Relaxed structures: Fm-3m Pt(100) on F-43m TiPtGe(100)

9 cells of Pt(100) on 4 of TiPtGe(100), with [01-1] along [01-1]; the film is strained by +0.6% and +0.6% in the plane and −0.9% along its normal. The learned potential PET-MAD placed the film on the substrate, for up to three pairs of terminations. DFT then relaxed up to 6 Å on each side of the interface, with the rest of the substrate held and the rest of the film rigid, and the same atoms of each slab alone.

The interface (Ge32Pt86Ti32), relaxed in r2SCAN+rVV10:
150
Lattice="0 8.3962 0 -8.3962 0 0 0 0 48" pbc="T T F"
Pt -4.204 2.089 7.068
Pt -0.006 6.287 7.068
Ge 0 0.117 8.072
Ge -0.003 4.064 8.069
Ge -4.198 4.315 8.072
Ge -4.201 8.262 8.069
Ti -6.493 2.098 8.161
Ti -1.907 2.098 8.164
Ti -6.106 6.296 8.164
Ti -2.295 6.296 8.161
Pt -6.299 4.194 9.633
Pt -2.099 4.195 9.635
Pt -6.297 8.393 9.635
Pt -2.101 8.392 9.633
Ti 0 0.006 11.077
Ge -6.295 2.096 11.105
Ge -2.098 2.095 11.106
Ti -4.198 4.204 11.077
Ti 0 4.192 11.077
Ge -6.296 6.293 11.106
Ge -2.097 6.294 11.105
Ti -4.198 8.39 11.077
Pt -4.198 2.099 12.567
Pt 0 2.099 12.567
Pt -4.198 6.297 12.567
Pt 0 6.297 12.567
Ge -4.198 0 14.051
Ge 0 0 14.051
Ti -6.297 2.099 14.051
Ti -2.099 2.099 14.051
Ge -4.198 4.198 14.051
Ge 0 4.198 14.051
Ti -6.297 6.297 14.051
Ti -2.099 6.297 14.051
Pt -6.297 0 15.535
Pt -2.099 0 15.535
Pt -6.297 4.198 15.535
Pt -2.099 4.198 15.535
Ti -4.198 0 17.019
Ti 0 0 17.019
Ge -6.297 2.099 17.019
Ge -2.099 2.099 17.019
Ti -4.198 4.198 17.019
Ti 0 4.198 17.019
Ge -6.297 6.297 17.019
Ge -2.099 6.297 17.019
Pt -4.198 2.099 18.504
Pt 0 2.099 18.504
Pt -4.198 6.297 18.504
Pt 0 6.297 18.504
Ge -4.198 0 19.988
Ge 0 0 19.988
Ti -6.297 2.099 19.988
Ti -2.099 2.099 19.988
Ge -4.198 4.198 19.988
Ge 0 4.198 19.988
Ti -6.297 6.297 19.988
Ti -2.099 6.297 19.988
Pt -6.297 0 21.472
Pt -2.099 0 21.472
Pt -6.297 4.198 21.472
Pt -2.099 4.198 21.472
Ti -4.198 0 22.956
Ti 0 0 22.956
Ge -6.297 2.099 22.956
Ge -2.099 2.099 22.956
Ti -4.198 4.198 22.956
Ti 0 4.198 22.956
Ge -6.297 6.297 22.956
Ge -2.099 6.297 22.956
Pt -4.198 2.099 24.441
Pt 0 2.099 24.441
Pt -4.198 6.297 24.441
Pt 0 6.297 24.441
Ti -6.301 2.084 25.838
Ti -6.278 6.153 25.896
Ge -8.37 8.394 25.867
Ge -4.103 8.393 25.914
Ti -2.13 2.209 25.954
Ge -4.206 4.196 25.976
Ge -0.029 4.204 25.999
Ti -2.112 6.357 25.959
Pt -6.246 8.241 27.192
Pt -1.993 0.132 27.375
Pt -6.311 4.129 27.52
Pt -2.171 4.315 27.535
Ge -5.608 1.809 28.383
Ti -8.174 0.237 28.838
Ge -6.363 6.408 28.845
Ge -1.569 2.178 28.899
Ge -1.939 6.61 28.91
Ti -0.104 4.666 29.034
Pt -4.131 5.556 29.33
Ti -4.059 8.379 29.344
Pt -7.477 2.591 29.634
Ti -3.987 3.111 29.661
Pt -8.318 6.757 30.442
Pt -2.684 1.407 31.018
Pt -5.542 1.363 31.123
Pt -5.592 7.031 31.155
Pt -2.715 7.038 31.23
Pt -5.665 4.165 31.287
Pt -0.069 1.004 31.374
Pt -2.747 4.208 31.459
Pt -0.086 4.22 31.503
Pt -4.193 0.008 33.182
Pt -7 2.701 33.241
Pt -6.95 8.297 33.194
Pt -4.229 2.738 33.269
Pt -1.438 2.689 33.303
Pt -7.025 5.614 33.265
Pt -4.24 5.627 33.254
Pt -1.393 5.653 33.345
Pt -1.457 8.327 33.283
Pt -0.005 1.338 35.17
Pt -5.619 1.362 35.201
Pt -2.834 1.364 35.225
Pt -0.019 4.146 35.21
Pt -5.628 4.167 35.192
Pt -2.837 4.17 35.2
Pt -5.62 6.976 35.188
Pt -2.846 6.968 35.219
Pt -0.008 6.982 35.234
Pt -7.024 2.765 37.122
Pt -4.225 2.765 37.122
Pt -1.426 2.765 37.122
Pt -7.024 5.563 37.122
Pt -4.225 5.563 37.122
Pt -1.426 5.563 37.122
Pt -7.024 8.362 37.122
Pt -4.225 8.362 37.122
Pt -1.426 8.362 37.122
Pt -5.623 1.365 39.065
Pt -2.825 1.365 39.065
Pt -0.026 1.365 39.065
Pt -5.623 4.163 39.065
Pt -2.825 4.163 39.065
Pt -0.026 4.163 39.065
Pt -5.623 6.962 39.065
Pt -2.825 6.962 39.065
Pt -0.026 6.962 39.065
Pt -7.022 2.766 40.96
Pt -4.223 2.766 40.96
Pt -1.424 2.766 40.96
Pt -7.022 5.565 40.96
Pt -4.223 5.565 40.96
Pt -1.424 5.565 40.96
Pt -7.022 8.364 40.96
Pt -4.223 8.364 40.96
Pt -1.424 8.364 40.96

The strained slab of Fm-3m Pt(100) alone (Pt54), relaxed in r2SCAN+rVV10:
54
Lattice="0 8.3962 0 -8.3962 0 0 0 0 23.04" pbc="T T F"
Pt -5.627 1.354 6.728
Pt -2.828 1.354 6.728
Pt -0.03 1.354 6.728
Pt -5.627 4.152 6.728
Pt -2.828 4.152 6.728
Pt -0.029 4.152 6.728
Pt -5.627 6.951 6.728
Pt -2.828 6.951 6.728
Pt -0.029 6.951 6.728
Pt -7.026 2.753 8.636
Pt -4.227 2.753 8.636
Pt -1.429 2.753 8.636
Pt -7.026 5.551 8.636
Pt -4.227 5.552 8.636
Pt -1.428 5.551 8.636
Pt -7.026 8.35 8.636
Pt -4.227 8.35 8.636
Pt -1.428 8.35 8.636
Pt -5.627 1.353 10.566
Pt -2.828 1.353 10.566
Pt -0.029 1.353 10.566
Pt -5.627 4.152 10.566
Pt -2.828 4.152 10.566
Pt -0.029 4.152 10.566
Pt -5.627 6.95 10.566
Pt -2.828 6.95 10.566
Pt -0.029 6.95 10.566
Pt -7.026 2.752 12.489
Pt -4.227 2.752 12.489
Pt -1.429 2.752 12.489
Pt -7.026 5.55 12.489
Pt -4.227 5.55 12.489
Pt -1.429 5.55 12.489
Pt -7.026 8.349 12.489
Pt -4.227 8.349 12.489
Pt -1.429 8.349 12.489
Pt -5.625 1.352 14.432
Pt -2.827 1.352 14.432
Pt -0.028 1.352 14.432
Pt -5.625 4.151 14.432
Pt -2.827 4.151 14.432
Pt -0.028 4.151 14.432
Pt -5.625 6.949 14.432
Pt -2.827 6.949 14.432
Pt -0.028 6.949 14.432
Pt -7.024 2.753 16.327
Pt -4.225 2.753 16.327
Pt -1.426 2.753 16.327
Pt -7.024 5.552 16.327
Pt -4.225 5.552 16.327
Pt -1.426 5.552 16.327
Pt -7.024 8.351 16.327
Pt -4.225 8.351 16.327
Pt -1.426 8.351 16.327
